Relaxed crystal structures

Sr3InO (Pm-3m), no spin, relaxed in r2SCAN:
{"group": "Pm-3m", "cell": {"a": 5.201}, "sites": [["Sr", "3c", 0, 0.5, 0.5], ["In", "1a", 0, 0, 0], ["O", "1b", 0.5, 0.5, 0.5]]}

Yb3InF (Pm-3m), relaxed in r2SCAN:
{"group": "Pm-3m", "cell": {"a": 4.885}, "sites": [["Yb", "3c", 0, 0.5, 0.5], ["In", "1a", 0, 0, 0], ["F", "1b", 0.5, 0.5, 0.5]]}
